Relaxed surfaces of Ge16Ni45Ag14 (P-3)

Miller indices refer to the conventional cell with roughly a = 5.0 Å, c = 43.1 Å. A slab's termination, or an adsorbate's site, needn't be the most stable one. Unless it was free, the lattice is the bulk crystal's, which may come from another functional.

A (0001) slab with C added as an adsorbate (14 Ag, 1 C, 16 Ge and 45 Ni atoms), relaxed in r2SCAN with the first 69 atoms held:
76
Lattice="4.9882 0 0 -2.4941 4.3199 0 0 0 54.9639" pbc="T T F"
Ag 0.818 1.435 5.975
Ag -1.661 2.894 5.975
Ag 0.842 4.311 5.975
Ag 2.494 1.44 8.27
Ag 0 0 8.399
Ag 0 2.88 8.375
Ni 0.001 1.448 10.701
Ni -1.241 3.595 10.701
Ni 1.24 3.597 10.701
Ge 2.494 1.44 10.837
Ge 0 0 12.733
Ni -1.236 2.166 12.781
Ni 1.237 2.166 12.781
Ni 0 4.308 12.781
Ni 1.243 0.718 14.807
Ni 3.745 0.718 14.807
Ge 0 2.88 14.831
Ni 2.494 2.884 14.807
Ge 2.494 1.44 16.843
Ni 0 1.438 16.857
Ni -1.249 3.601 16.857
Ni 1.249 3.601 16.857
Ge 0 0 18.901
Ni 2.494 0.001 18.896
Ni 1.248 2.159 18.896
Ni 3.74 2.159 18.896
Ni 1.247 0.72 20.939
Ni 3.741 0.72 20.939
Ge 0 2.88 20.935
Ni 2.494 2.88 20.939
Ni 0 1.44 22.98
Ge 2.494 1.44 22.981
Ni -1.247 3.6 22.98
Ni 1.247 3.6 22.98
Ge 0 0 25.022
Ni 2.494 0 25.022
Ni -1.247 2.16 25.022
Ni 1.247 2.16 25.022
Ni 1.247 0.72 27.064
Ni 3.741 0.72 27.064
Ge 0 2.88 27.063
Ni 2.494 2.88 27.064
Ni 0 1.44 29.105
Ge 2.494 1.44 29.109
Ni -1.247 3.6 29.105
Ni 1.247 3.6 29.105
Ge 0 0 31.143
Ni -1.246 2.161 31.148
Ni 1.246 2.161 31.148
Ni 0 4.319 31.148
Ni 1.245 0.719 33.187
Ni 3.743 0.719 33.187
Ge 0 2.88 33.201
Ni 2.494 2.882 33.187
Ni 0 1.436 35.237
Ge 2.494 1.44 35.213
Ni -1.251 3.602 35.237
Ni 1.251 3.602 35.237
Ge 0 0 37.311
Ni 2.494 0.012 37.264
Ni 1.257 2.154 37.264
Ni 3.73 2.154 37.264
Ge 0 2.88 39.207
Ni 1.254 0.723 39.343
Ni 3.735 0.725 39.343
Ni 2.493 2.872 39.343
Ag 0 0 41.646
Ag 2.494 1.44 41.688
Ag 0 2.88 41.786
Ag 4.101 1.382 44.059
Ag 1.607 2.822 44.133
Ag -0.895 4.272 44.06
Ge 0.115 0.211 46.355
C 1.686 2.948 46.466
Ag 2.527 1.018 46.674
Ag -0.39 2.698 46.792

A (0001) slab with C added as an adsorbate (14 Ag, 1 C, 16 Ge and 45 Ni atoms), relaxed in r2SCAN with the first 69 atoms held:
76
Lattice="4.9882 0 0 -2.4941 4.3199 0 0 0 54.9639" pbc="T T F"
Ag 0.818 1.435 5.975
Ag -1.661 2.894 5.975
Ag 0.842 4.311 5.975
Ag 2.494 1.44 8.27
Ag 0 0 8.399
Ag 0 2.88 8.375
Ni 0.001 1.448 10.701
Ni -1.241 3.595 10.701
Ni 1.24 3.597 10.701
Ge 2.494 1.44 10.837
Ge 0 0 12.733
Ni -1.236 2.166 12.781
Ni 1.237 2.166 12.781
Ni 0 4.308 12.781
Ni 1.243 0.718 14.807
Ni 3.745 0.718 14.807
Ge 0 2.88 14.831
Ni 2.494 2.884 14.807
Ge 2.494 1.44 16.843
Ni 0 1.438 16.857
Ni -1.249 3.601 16.857
Ni 1.249 3.601 16.857
Ge 0 0 18.901
Ni 2.494 0.001 18.896
Ni 1.248 2.159 18.896
Ni 3.74 2.159 18.896
Ni 1.247 0.72 20.939
Ni 3.741 0.72 20.939
Ge 0 2.88 20.935
Ni 2.494 2.88 20.939
Ni 0 1.44 22.98
Ge 2.494 1.44 22.981
Ni -1.247 3.6 22.98
Ni 1.247 3.6 22.98
Ge 0 0 25.022
Ni 2.494 0 25.022
Ni -1.247 2.16 25.022
Ni 1.247 2.16 25.022
Ni 1.247 0.72 27.064
Ni 3.741 0.72 27.064
Ge 0 2.88 27.063
Ni 2.494 2.88 27.064
Ni 0 1.44 29.105
Ge 2.494 1.44 29.109
Ni -1.247 3.6 29.105
Ni 1.247 3.6 29.105
Ge 0 0 31.143
Ni -1.246 2.161 31.148
Ni 1.246 2.161 31.148
Ni 0 4.319 31.148
Ni 1.245 0.719 33.187
Ni 3.743 0.719 33.187
Ge 0 2.88 33.201
Ni 2.494 2.882 33.187
Ni 0 1.436 35.237
Ge 2.494 1.44 35.213
Ni -1.251 3.602 35.237
Ni 1.251 3.602 35.237
Ge 0 0 37.311
Ni 2.494 0.012 37.264
Ni 1.257 2.154 37.264
Ni 3.73 2.154 37.264
Ge 0 2.88 39.207
Ni 1.254 0.723 39.343
Ni 3.735 0.725 39.343
Ni 2.493 2.872 39.343
Ag 0 0 41.646
Ag 2.494 1.44 41.688
Ag 0 2.88 41.786
Ag 1.683 2.872 44.032
Ag 1.668 0.002 44.125
Ag -0.815 1.429 44.112
Ge 2.31 4.081 46.309
Ag 2.643 1.499 46.655
Ag -0.062 3.057 46.775
C 0.641 1.1 47.245

A (0001) slab with CH3 added as an adsorbate (14 Ag, 1 C, 16 Ge, 3 H and 45 Ni atoms), relaxed in r2SCAN with the first 69 atoms held:
79
Lattice="4.9882 0 0 -2.4941 4.3199 0 0 0 54.9639" pbc="T T F"
Ag 0.818 1.435 5.975
Ag -1.661 2.894 5.975
Ag 0.842 4.311 5.975
Ag 2.494 1.44 8.27
Ag 0 0 8.399
Ag 0 2.88 8.375
Ni 0.001 1.448 10.701
Ni -1.241 3.595 10.701
Ni 1.24 3.597 10.701
Ge 2.494 1.44 10.837
Ge 0 0 12.733
Ni -1.236 2.166 12.781
Ni 1.237 2.166 12.781
Ni 0 4.308 12.781
Ni 1.243 0.718 14.807
Ni 3.745 0.718 14.807
Ge 0 2.88 14.831
Ni 2.494 2.884 14.807
Ge 2.494 1.44 16.843
Ni 0 1.438 16.857
Ni -1.249 3.601 16.857
Ni 1.249 3.601 16.857
Ge 0 0 18.901
Ni 2.494 0.001 18.896
Ni 1.248 2.159 18.896
Ni 3.74 2.159 18.896
Ni 1.247 0.72 20.939
Ni 3.741 0.72 20.939
Ge 0 2.88 20.935
Ni 2.494 2.88 20.939
Ni 0 1.44 22.98
Ge 2.494 1.44 22.981
Ni -1.247 3.6 22.98
Ni 1.247 3.6 22.98
Ge 0 0 25.022
Ni 2.494 0 25.022
Ni -1.247 2.16 25.022
Ni 1.247 2.16 25.022
Ni 1.247 0.72 27.064
Ni 3.741 0.72 27.064
Ge 0 2.88 27.063
Ni 2.494 2.88 27.064
Ni 0 1.44 29.105
Ge 2.494 1.44 29.109
Ni -1.247 3.6 29.105
Ni 1.247 3.6 29.105
Ge 0 0 31.143
Ni -1.246 2.161 31.148
Ni 1.246 2.161 31.148
Ni 0 4.319 31.148
Ni 1.245 0.719 33.187
Ni 3.743 0.719 33.187
Ge 0 2.88 33.201
Ni 2.494 2.882 33.187
Ni 0 1.436 35.237
Ge 2.494 1.44 35.213
Ni -1.251 3.602 35.237
Ni 1.251 3.602 35.237
Ge 0 0 37.311
Ni 2.494 0.012 37.264
Ni 1.257 2.154 37.264
Ni 3.73 2.154 37.264
Ge 0 2.88 39.207
Ni 1.254 0.723 39.343
Ni 3.735 0.725 39.343
Ni 2.493 2.872 39.343
Ag 0 0 41.646
Ag 2.494 1.44 41.688
Ag 0 2.88 41.786
Ag 1.652 0.013 44.066
Ag -0.82 1.428 44.068
Ag 1.684 2.899 44.064
Ag 2.507 1.453 46.448
Ag 0.014 2.893 46.446
Ge 0.007 0.008 46.895
C -0.002 0.012 48.932
H 3.959 0.031 49.294
H 0.525 0.891 49.3
H 2.987 3.435 49.304

A (0001) slab with CH3 added as an adsorbate (14 Ag, 1 C, 16 Ge, 3 H and 45 Ni atoms), relaxed in r2SCAN with the first 69 atoms held:
79
Lattice="4.9882 0 0 -2.4941 4.3199 0 0 0 54.9639" pbc="T T F"
Ag 0 2.88 5.95
Ag 2.494 1.44 5.967
Ge 0 0 6.064
Ag 1.643 0.001 8.375
Ag 4.166 1.422 8.375
Ag 1.673 2.897 8.375
Ag 0 2.88 10.678
Ag 0 0 10.818
Ag 2.494 1.44 10.776
Ni 1.254 0.723 13.121
Ni 3.735 0.725 13.121
Ni 2.493 2.872 13.121
Ge 0 2.88 13.257
Ge 0 0 15.153
Ni 2.494 0.012 15.2
Ni 1.257 2.154 15.2
Ni 3.73 2.154 15.2
Ni 0 1.436 17.227
Ni -1.251 3.602 17.227
Ni 1.251 3.602 17.227
Ge 2.494 1.44 17.251
Ni 1.245 0.719 19.277
Ni 3.743 0.719 19.277
Ge 0 2.88 19.263
Ni 2.494 2.882 19.277
Ge 0 0 21.321
Ni -1.246 2.161 21.315
Ni 1.246 2.161 21.315
Ni 0 4.319 21.315
Ni 0 1.44 23.359
Ge 2.494 1.44 23.355
Ni -1.247 3.6 23.359
Ni 1.247 3.6 23.359
Ni 1.247 0.72 25.4
Ni 3.741 0.72 25.4
Ge 0 2.88 25.401
Ni 2.494 2.88 25.4
Ge 0 0 27.442
Ni 2.494 0 27.442
Ni -1.247 2.16 27.442
Ni 1.247 2.16 27.442
Ni 0 1.44 29.484
Ge 2.494 1.44 29.483
Ni -1.247 3.6 29.484
Ni 1.247 3.6 29.484
Ni 1.247 0.72 31.525
Ni 3.741 0.72 31.525
Ge 0 2.88 31.528
Ni 2.494 2.88 31.525
Ge 0 0 33.563
Ni 2.494 0.001 33.568
Ni 1.248 2.159 33.568
Ni 3.74 2.159 33.568
Ni 0 1.438 35.607
Ge 2.494 1.44 35.621
Ni -1.249 3.601 35.607
Ni 1.249 3.601 35.607
Ge 0 2.88 37.633
Ni 1.243 0.718 37.657
Ni 3.745 0.718 37.657
Ni 2.494 2.884 37.657
Ge 0 0 39.731
Ni -1.236 2.166 39.683
Ni 1.237 2.166 39.683
Ni 0 4.308 39.683
Ge 2.494 1.44 41.627
Ni 0.001 1.448 41.763
Ni -1.241 3.595 41.763
Ni 1.24 3.597 41.763
Ag -0.033 0.095 44.077
Ag -0.051 2.971 44.077
Ag 2.393 1.56 44.233
Ag 3.343 0.126 46.427
Ag -1.649 3.04 46.472
Ag 0.793 1.617 46.626
C 0.059 2.066 48.668
H -0.54 2.955 48.867
H -0.467 1.188 49.035
H 1.016 2.172 49.182

A (0001) slab (14 Ag, 16 Ge and 45 Ni atoms), relaxed in r2SCAN with the first 69 atoms held:
75
Lattice="4.9882 0 0 -2.4941 4.3199 0 0 0 54.9639" pbc="T T F"
Ag 0.818 1.435 5.975
Ag -1.661 2.894 5.975
Ag 0.842 4.311 5.975
Ag 2.494 1.44 8.27
Ag 0 0 8.399
Ag 0 2.88 8.375
Ni 0.001 1.448 10.701
Ni -1.241 3.595 10.701
Ni 1.24 3.597 10.701
Ge 2.494 1.44 10.837
Ge 0 0 12.733
Ni -1.236 2.166 12.781
Ni 1.237 2.166 12.781
Ni 0 4.308 12.781
Ni 1.243 0.718 14.807
Ni 3.745 0.718 14.807
Ge 0 2.88 14.831
Ni 2.494 2.884 14.807
Ge 2.494 1.44 16.843
Ni 0 1.438 16.857
Ni -1.249 3.601 16.857
Ni 1.249 3.601 16.857
Ge 0 0 18.901
Ni 2.494 0.001 18.896
Ni 1.248 2.159 18.896
Ni 3.74 2.159 18.896
Ni 1.247 0.72 20.939
Ni 3.741 0.72 20.939
Ge 0 2.88 20.935
Ni 2.494 2.88 20.939
Ni 0 1.44 22.98
Ge 2.494 1.44 22.981
Ni -1.247 3.6 22.98
Ni 1.247 3.6 22.98
Ge 0 0 25.022
Ni 2.494 0 25.022
Ni -1.247 2.16 25.022
Ni 1.247 2.16 25.022
Ni 1.247 0.72 27.064
Ni 3.741 0.72 27.064
Ge 0 2.88 27.063
Ni 2.494 2.88 27.064
Ni 0 1.44 29.105
Ge 2.494 1.44 29.109
Ni -1.247 3.6 29.105
Ni 1.247 3.6 29.105
Ge 0 0 31.143
Ni -1.246 2.161 31.148
Ni 1.246 2.161 31.148
Ni 0 4.319 31.148
Ni 1.245 0.719 33.187
Ni 3.743 0.719 33.187
Ge 0 2.88 33.201
Ni 2.494 2.882 33.187
Ni 0 1.436 35.237
Ge 2.494 1.44 35.213
Ni -1.251 3.602 35.237
Ni 1.251 3.602 35.237
Ge 0 0 37.311
Ni 2.494 0.012 37.264
Ni 1.257 2.154 37.264
Ni 3.73 2.154 37.264
Ge 0 2.88 39.207
Ni 1.254 0.723 39.343
Ni 3.735 0.725 39.343
Ni 2.493 2.872 39.343
Ag 0 0 41.646
Ag 2.494 1.44 41.688
Ag 0 2.88 41.786
Ag 1.657 0.004 44.081
Ag -0.816 1.428 44.089
Ag 1.681 2.894 44.084
Ge 0.032 0.002 46.388
Ag 2.518 1.447 46.506
Ag 0.025 2.88 46.522
